Relaxed structures from a DFT study of CH3C(CH2)CH3 adsorbed on Al-terminated RuAl(100) precovered with 1.9 tmm per nm²

They can include metastable forms and reference structures, such as a clean host or a free molecule. Learned potentials proposed many of the starting structures, and made any amorphous part.

A slab (Al48C12H20Ru36), relaxed in rev-vdW-DF2 with the first 48 atoms held:
116
Lattice="10.7907 0 0 -4.1503 9.9606 0 0 0 27.5" pbc="T T F"
Al 0 0 6
Al 4.15 0.83 6
Al 8.3 1.66 6
Al 1.66 2.49 6
Al 5.81 3.32 6
Al -0.83 4.15 6
Al 3.32 4.98 6
Al 7.471 5.81 6
Al 0.83 6.64 6
Al 4.98 7.471 6
Al -1.66 8.3 6
Al 2.49 9.131 6
Ru 2.075 0.415 7.496
Ru 6.225 1.245 7.496
Ru -0.415 2.075 7.496
Ru 3.735 2.905 7.496
Ru 7.886 3.735 7.496
Ru 1.245 4.565 7.496
Ru 5.395 5.395 7.496
Ru -1.245 6.225 7.496
Ru 2.905 7.056 7.496
Ru 7.055 7.886 7.496
Ru 0.415 8.716 7.496
Ru 4.565 9.546 7.496
Al 0 0 8.993
Al 4.15 0.83 8.993
Al 8.3 1.66 8.993
Al 1.66 2.49 8.993
Al 5.81 3.32 8.993
Al -0.83 4.15 8.993
Al 3.32 4.98 8.993
Al 7.471 5.81 8.993
Al 0.83 6.64 8.993
Al 4.98 7.471 8.993
Al -1.66 8.3 8.993
Al 2.49 9.131 8.993
Ru 2.075 0.415 10.489
Ru 6.225 1.245 10.489
Ru -0.415 2.075 10.489
Ru 3.735 2.905 10.489
Ru 7.886 3.735 10.489
Ru 1.245 4.565 10.489
Ru 5.395 5.395 10.489
Ru -1.245 6.225 10.489
Ru 2.905 7.056 10.489
Ru 7.055 7.886 10.489
Ru 0.415 8.716 10.489
Ru 4.565 9.546 10.489
Al 4.166 0.828 11.965
Al 8.323 1.657 11.98
Al 1.648 2.491 11.97
Al 5.78 3.319 11.98
Al -0.819 4.172 11.984
Al 3.333 4.982 11.985
Al 7.482 5.837 12.003
Al 0.808 6.612 12.002
Al 5.006 7.486 11.987
Al -1.665 8.282 11.987
Al 2.484 9.142 11.967
Al 6.611 9.931 11.996
Ru 2.044 0.403 13.439
Ru 7.86 3.744 13.44
Ru 6.269 1.275 13.517
Ru -0.393 2.055 13.537
Ru 3.684 2.929 13.514
Ru 1.287 4.532 13.521
Ru 5.41 5.379 13.539
Ru 2.893 7.05 13.455
Ru 0.406 8.666 13.526
Ru -1.247 6.286 13.616
Ru 7.101 7.859 13.6
Ru 4.545 9.592 13.554
Al 4.153 0.828 14.67
Al -0.812 4.156 14.71
Al 4.965 7.468 14.739
Al 2.472 9.128 14.767
Al 5.72 3.296 14.916
Al 6.586 9.934 14.946
Al 8.311 1.803 15.006
Al 1.689 2.384 15.012
Al 3.316 5.021 15.026
Al 7.492 5.706 15.037
Al -1.65 8.429 15.05
Al 0.889 6.586 15.052
C 8.172 2.528 17.031
C 5.81 3.251 17.043
C 2.82 5.424 16.951
C 1.561 6.343 17.007
C 1.453 0.307 17.148
C 1.842 1.704 17.051
C 7.187 3.598 17.131
C 7.55 5.004 17.067
H 2.736 8.204 17.063
C -1.737 9.178 17.063
C -4.083 9.944 17.071
H 5.547 2.222 17.319
H 9.185 2.833 17.334
H -0.714 9.464 17.344
H 10.154 0.753 17.405
H 2.878 1.909 17.357
H 5.083 3.998 17.378
H 0.135 4.73 17.429
H 8.563 5.221 17.423
H 6.424 8.931 17.378
H 2.623 4.478 17.489
H 3.665 5.9 17.489
H 7.862 1.63 17.589
H 1.147 2.374 17.579
H 6.809 5.65 17.562
C 1.931 7.687 17.634
H -2.057 8.291 17.632
H 1.074 8.376 17.705
C 0.467 5.695 17.859
H -0.422 6.342 17.952
H 2.343 7.555 18.656
H 0.831 5.475 18.884

A slab (Al48C12H20Ru36), relaxed in rev-vdW-DF2 with the first 48 atoms held:
116
Lattice="10.7907 0 0 -4.1503 9.9606 0 0 0 27.5" pbc="T T F"
Al 0 0 6
Al 4.15 0.83 6
Al 8.3 1.66 6
Al 1.66 2.49 6
Al 5.81 3.32 6
Al -0.83 4.15 6
Al 3.32 4.98 6
Al 7.471 5.81 6
Al 0.83 6.64 6
Al 4.98 7.471 6
Al -1.66 8.3 6
Al 2.49 9.131 6
Ru 2.075 0.415 7.496
Ru 6.225 1.245 7.496
Ru -0.415 2.075 7.496
Ru 3.735 2.905 7.496
Ru 7.886 3.735 7.496
Ru 1.245 4.565 7.496
Ru 5.395 5.395 7.496
Ru -1.245 6.225 7.496
Ru 2.905 7.056 7.496
Ru 7.055 7.886 7.496
Ru 0.415 8.716 7.496
Ru 4.565 9.546 7.496
Al 0 0 8.993
Al 4.15 0.83 8.993
Al 8.3 1.66 8.993
Al 1.66 2.49 8.993
Al 5.81 3.32 8.993
Al -0.83 4.15 8.993
Al 3.32 4.98 8.993
Al 7.471 5.81 8.993
Al 0.83 6.64 8.993
Al 4.98 7.471 8.993
Al -1.66 8.3 8.993
Al 2.49 9.131 8.993
Ru 2.075 0.415 10.489
Ru 6.225 1.245 10.489
Ru -0.415 2.075 10.489
Ru 3.735 2.905 10.489
Ru 7.886 3.735 10.489
Ru 1.245 4.565 10.489
Ru 5.395 5.395 10.489
Ru -1.245 6.225 10.489
Ru 2.905 7.056 10.489
Ru 7.055 7.886 10.489
Ru 0.415 8.716 10.489
Ru 4.565 9.546 10.489
Al -0.827 4.144 11.946
Al 4.175 0.846 12.002
Al 8.278 1.626 11.993
Al 1.663 2.49 11.953
Al 5.78 3.312 11.995
Al 3.354 4.978 11.988
Al 7.452 5.832 12.002
Al 0.821 6.667 11.982
Al 5.002 7.49 12.002
Al -1.665 8.277 11.985
Al 2.506 9.158 11.997
Al 6.621 9.924 11.994
Ru 2.079 0.387 13.437
Ru 7.857 3.722 13.431
Ru 1.274 4.6 13.446
Ru -0.434 2.036 13.486
Ru 3.722 2.92 13.543
Ru -1.242 6.215 13.5
Ru 2.909 7.052 13.465
Ru 0.395 8.73 13.535
Ru 6.207 1.266 13.594
Ru 5.399 5.381 13.578
Ru 7.078 7.87 13.595
Ru 4.61 9.604 13.643
Al 1.632 2.506 14.692
Al -0.805 4.136 14.667
Al 4.977 7.467 14.795
Al 2.482 9.123 14.771
Al -1.638 8.224 14.939
Al 0.129 0.027 15.03
Al 4.038 0.827 14.999
Al 8.297 1.778 15.019
Al 5.744 3.311 14.965
Al 7.523 5.697 14.996
Al 0.844 6.645 14.974
Al 3.265 5.023 15.06
C 1.345 6.302 16.897
C 0.854 0.246 17.039
C 3.377 0.659 17.035
C 8.293 2.509 17.034
C 7.743 5 17.03
C 2.68 5.504 17.015
C 5.957 3.293 17.077
C 7.346 3.606 17.133
H 3.887 7.338 17.133
C -1.692 8.33 17.067
C -1.921 9.732 17.13
H 0.723 1.301 17.322
H 9.329 2.774 17.293
H -2.005 5.197 17.318
H 3.18 1.684 17.37
H 5.672 2.284 17.397
H 1.688 3.594 17.411
H 5.272 4.069 17.423
H 0.522 5.732 17.374
H -2.524 7.686 17.368
H -0.712 7.969 17.395
H 4.263 0.243 17.539
H 1.418 7.248 17.472
H 7.973 1.621 17.601
H 7.059 5.669 17.576
H 6.798 9.574 17.611
C 3.726 6.393 17.695
H 4.709 5.906 17.809
C 2.436 4.264 17.878
H 3.347 3.673 18.059
H 3.39 6.703 18.705
H 2.023 4.548 18.867

A slab (Al48C12H20Ru36), relaxed in rev-vdW-DF2 with the first 48 atoms held:
116
Lattice="10.7907 0 0 -4.1503 9.9606 0 0 0 27.5" pbc="T T F"
Al 0 0 6
Al 4.15 0.83 6
Al 8.3 1.66 6
Al 1.66 2.49 6
Al 5.81 3.32 6
Al -0.83 4.15 6
Al 3.32 4.98 6
Al 7.471 5.81 6
Al 0.83 6.64 6
Al 4.98 7.471 6
Al -1.66 8.3 6
Al 2.49 9.131 6
Ru 2.075 0.415 7.496
Ru 6.225 1.245 7.496
Ru -0.415 2.075 7.496
Ru 3.735 2.905 7.496
Ru 7.886 3.735 7.496
Ru 1.245 4.565 7.496
Ru 5.395 5.395 7.496
Ru -1.245 6.225 7.496
Ru 2.905 7.056 7.496
Ru 7.055 7.886 7.496
Ru 0.415 8.716 7.496
Ru 4.565 9.546 7.496
Al 0 0 8.993
Al 4.15 0.83 8.993
Al 8.3 1.66 8.993
Al 1.66 2.49 8.993
Al 5.81 3.32 8.993
Al -0.83 4.15 8.993
Al 3.32 4.98 8.993
Al 7.471 5.81 8.993
Al 0.83 6.64 8.993
Al 4.98 7.471 8.993
Al -1.66 8.3 8.993
Al 2.49 9.131 8.993
Ru 2.075 0.415 10.489
Ru 6.225 1.245 10.489
Ru -0.415 2.075 10.489
Ru 3.735 2.905 10.489
Ru 7.886 3.735 10.489
Ru 1.245 4.565 10.489
Ru 5.395 5.395 10.489
Ru -1.245 6.225 10.489
Ru 2.905 7.056 10.489
Ru 7.055 7.886 10.489
Ru 0.415 8.716 10.489
Ru 4.565 9.546 10.489
Al 0.013 0.006 11.977
Al 4.128 0.798 11.995
Al 8.283 1.658 11.957
Al 1.659 2.484 11.961
Al 5.84 3.317 11.975
Al -0.819 4.154 11.964
Al 3.309 5.007 11.989
Al 7.457 5.826 11.97
Al 0.844 6.681 11.996
Al 4.978 7.431 11.991
Al -1.638 8.309 11.993
Al 2.466 9.108 12.007
Ru 3.771 2.905 13.44
Ru 4.569 9.504 13.442
Ru 6.173 1.231 13.541
Ru -0.421 2.068 13.501
Ru 7.906 3.752 13.493
Ru 1.252 4.583 13.513
Ru 5.359 5.349 13.537
Ru -1.233 6.229 13.515
Ru 7.029 7.923 13.537
Ru 2.045 0.402 13.559
Ru 2.937 7.05 13.61
Ru 0.456 8.786 13.652
Al 8.277 1.642 14.675
Al 1.667 2.498 14.705
Al 7.45 5.823 14.727
Al -0.821 4.146 14.83
Al 0.851 6.655 14.795
Al -1.666 8.301 14.798
Al 5.881 3.318 14.928
Al 10.677 0.015 15.002
Al 4.087 0.938 15.031
Al 3.318 4.855 15.007
Al 5.008 7.387 14.961
Al 2.62 9.175 15.038
C 3.381 4.065 17.039
C 3.965 1.59 17.084
C 5.731 3.321 17.061
C 5.01 7.567 17.093
C 3.343 9.385 17.075
C 5.843 9.892 17.052
C 4.347 2.984 17.153
C 4.73 8.963 17.163
H 9.752 0.962 17.346
H 2.356 3.759 17.294
H 5.986 4.348 17.346
H 7.32 0.471 17.363
H 2.935 1.378 17.402
H 6.445 2.573 17.426
H 4.21 6.9 17.429
H 6.009 7.252 17.416
H -2.31 6.799 17.517
H 0.261 7.014 17.541
H 4.682 0.917 17.577
H 9.059 3.341 17.583
H 0.129 3.431 17.555
C -0.828 3.951 17.641
H 3.673 4.943 17.635
H 2.662 8.716 17.625
H 6.742 9.539 17.581
H 1.254 5.574 17.945
C -0.894 5.255 17.988
H 7.734 5.272 18.089
C -2.201 5.947 18.216
C 0.323 6.107 18.174
H -2.243 6.374 19.232
H 0.377 6.473 19.214

A slab (Al48C12H20Ru36), relaxed in rev-vdW-DF2 with the first 48 atoms held:
116
Lattice="10.7907 0 0 -4.1503 9.9606 0 0 0 27.5" pbc="T T F"
Al 0 0 6
Al 4.15 0.83 6
Al 8.3 1.66 6
Al 1.66 2.49 6
Al 5.81 3.32 6
Al -0.83 4.15 6
Al 3.32 4.98 6
Al 7.471 5.81 6
Al 0.83 6.64 6
Al 4.98 7.471 6
Al -1.66 8.3 6
Al 2.49 9.131 6
Ru 2.075 0.415 7.496
Ru 6.225 1.245 7.496
Ru -0.415 2.075 7.496
Ru 3.735 2.905 7.496
Ru 7.886 3.735 7.496
Ru 1.245 4.565 7.496
Ru 5.395 5.395 7.496
Ru -1.245 6.225 7.496
Ru 2.905 7.056 7.496
Ru 7.055 7.886 7.496
Ru 0.415 8.716 7.496
Ru 4.565 9.546 7.496
Al 0 0 8.993
Al 4.15 0.83 8.993
Al 8.3 1.66 8.993
Al 1.66 2.49 8.993
Al 5.81 3.32 8.993
Al -0.83 4.15 8.993
Al 3.32 4.98 8.993
Al 7.471 5.81 8.993
Al 0.83 6.64 8.993
Al 4.98 7.471 8.993
Al -1.66 8.3 8.993
Al 2.49 9.131 8.993
Ru 2.075 0.415 10.489
Ru 6.225 1.245 10.489
Ru -0.415 2.075 10.489
Ru 3.735 2.905 10.489
Ru 7.886 3.735 10.489
Ru 1.245 4.565 10.489
Ru 5.395 5.395 10.489
Ru -1.245 6.225 10.489
Ru 2.905 7.056 10.489
Ru 7.055 7.886 10.489
Ru 0.415 8.716 10.489
Ru 4.565 9.546 10.489
Al 0.02 0.024 11.991
Al 4.132 0.791 11.999
Al 8.311 1.679 11.981
Al 1.649 2.478 11.989
Al 5.829 3.309 11.973
Al -0.853 4.131 11.989
Al 3.305 4.993 11.957
Al 7.478 5.818 11.969
Al 0.834 6.642 11.972
Al 4.99 7.445 11.971
Al -1.649 8.32 11.993
Al 2.475 9.149 11.982
Ru 3.745 2.874 13.443
Ru 4.582 9.518 13.44
Ru 6.191 1.255 13.545
Ru 1.22 4.541 13.518
Ru 5.398 5.363 13.486
Ru -1.238 6.218 13.518
Ru 2.922 7.108 13.519
Ru 7.032 7.925 13.533
Ru 2.036 0.445 13.606
Ru -0.361 2.079 13.6
Ru 7.843 3.737 13.562
Ru 0.464 8.717 13.566
Al 8.298 1.639 14.706
Al 3.312 4.983 14.678
Al 7.45 5.834 14.75
Al 0.862 6.629 14.774
Al -1.658 8.306 14.764
Al 4.147 0.776 14.949
Al -0.857 4.146 14.867
Al 4.992 7.392 14.918
Al 1.789 2.542 15.033
Al 5.7 3.309 15.012
Al 2.615 9.194 15.003
Al 6.531 9.956 15.036
C 4.117 0.895 17.091
C 2.511 2.762 17.067
C 5.03 3.193 17.065
C 4.936 7.491 17.053
C 3.329 9.364 17.053
C 5.841 9.792 17.085
C 3.887 2.297 17.163
C 4.701 8.895 17.154
H 7.345 0.455 17.346
H 2.381 3.819 17.341
H 4.106 6.836 17.346
H 3.284 0.246 17.386
H 5.096 0.533 17.416
H 9.779 0.857 17.417
H 4.817 4.228 17.372
H 5.913 7.134 17.395
H 8.879 3.224 17.486
H -2.512 6.716 17.481
H 1.825 2.124 17.646
H 5.912 2.804 17.598
H -0.052 3.335 17.566
C -1.017 3.842 17.595
H 0.055 6.905 17.559
H 2.624 8.718 17.599
H 6.729 9.392 17.599
C -1.121 5.144 17.944
H 7.504 5.14 17.862
H 1.021 5.471 18.038
C 8.34 5.809 18.113
C 0.076 6.005 18.204
H 8.209 6.153 19.154
H 0.062 6.376 19.243

A slab (Al48C8H12Ru36), relaxed in rev-vdW-DF2 with the first 48 atoms held:
104
Lattice="10.7907 0 0 -4.1503 9.9606 0 0 0 27.5" pbc="T T F"
Al 0 0 6
Al 4.15 0.83 6
Al 8.3 1.66 6
Al 1.66 2.49 6
Al 5.81 3.32 6
Al -0.83 4.15 6
Al 3.32 4.98 6
Al 7.471 5.81 6
Al 0.83 6.64 6
Al 4.98 7.471 6
Al -1.66 8.3 6
Al 2.49 9.131 6
Ru 2.075 0.415 7.496
Ru 6.225 1.245 7.496
Ru -0.415 2.075 7.496
Ru 3.735 2.905 7.496
Ru 7.886 3.735 7.496
Ru 1.245 4.565 7.496
Ru 5.395 5.395 7.496
Ru -1.245 6.225 7.496
Ru 2.905 7.056 7.496
Ru 7.055 7.886 7.496
Ru 0.415 8.716 7.496
Ru 4.565 9.546 7.496
Al 0 0 8.993
Al 4.15 0.83 8.993
Al 8.3 1.66 8.993
Al 1.66 2.49 8.993
Al 5.81 3.32 8.993
Al -0.83 4.15 8.993
Al 3.32 4.98 8.993
Al 7.471 5.81 8.993
Al 0.83 6.64 8.993
Al 4.98 7.471 8.993
Al -1.66 8.3 8.993
Al 2.49 9.131 8.993
Ru 2.075 0.415 10.489
Ru 6.225 1.245 10.489
Ru -0.415 2.075 10.489
Ru 3.735 2.905 10.489
Ru 7.886 3.735 10.489
Ru 1.245 4.565 10.489
Ru 5.395 5.395 10.489
Ru -1.245 6.225 10.489
Ru 2.905 7.056 10.489
Ru 7.055 7.886 10.489
Ru 0.415 8.716 10.489
Ru 4.565 9.546 10.489
Al 4.167 0.829 11.956
Al 8.324 1.652 11.986
Al 1.642 2.5 11.975
Al 5.784 3.32 11.975
Al -0.817 4.161 11.981
Al 3.324 4.989 11.97
Al 7.477 5.836 11.99
Al 0.821 6.611 11.979
Al 4.998 7.49 11.994
Al -1.669 8.286 11.984
Al 2.495 9.138 11.972
Al 6.607 9.93 12.002
Ru 2.042 0.406 13.442
Ru 7.855 3.739 13.442
Ru 6.267 1.28 13.525
Ru 3.703 2.902 13.49
Ru 5.433 5.389 13.537
Ru 2.903 7.061 13.508
Ru 0.404 8.695 13.499
Ru -0.392 2.046 13.556
Ru 1.264 4.521 13.56
Ru -1.274 6.27 13.579
Ru 7.101 7.864 13.607
Ru 4.546 9.591 13.576
Al 4.153 0.829 14.678
Al -0.846 4.144 14.715
Al 3.344 4.977 14.772
Al 0.824 6.62 14.79
Al 4.989 7.474 14.772
Al 2.465 9.152 14.787
Al 5.731 3.302 14.924
Al 8.311 1.802 15.015
Al 1.698 2.371 15.022
Al 7.501 5.709 15.035
Al -1.653 8.428 15.034
Al 6.592 9.932 14.963
C 1.88 1.692 17.06
C 8.179 2.525 17.055
C 5.838 3.312 17.054
C 7.632 5.013 17.076
C -1.705 9.162 17.06
C -4.048 9.935 17.094
C 1.489 0.293 17.162
C 7.228 3.62 17.152
H -0.674 9.434 17.33
H 10.193 0.745 17.431
H 2.918 1.892 17.36
H 5.542 2.302 17.363
H 9.201 2.798 17.358
H 5.14 4.09 17.383
H -2.123 5.202 17.393
H 6.458 8.921 17.397
H 7.843 1.628 17.598
H 1.189 2.36 17.598
H 6.935 5.686 17.597
H -2.026 8.269 17.618
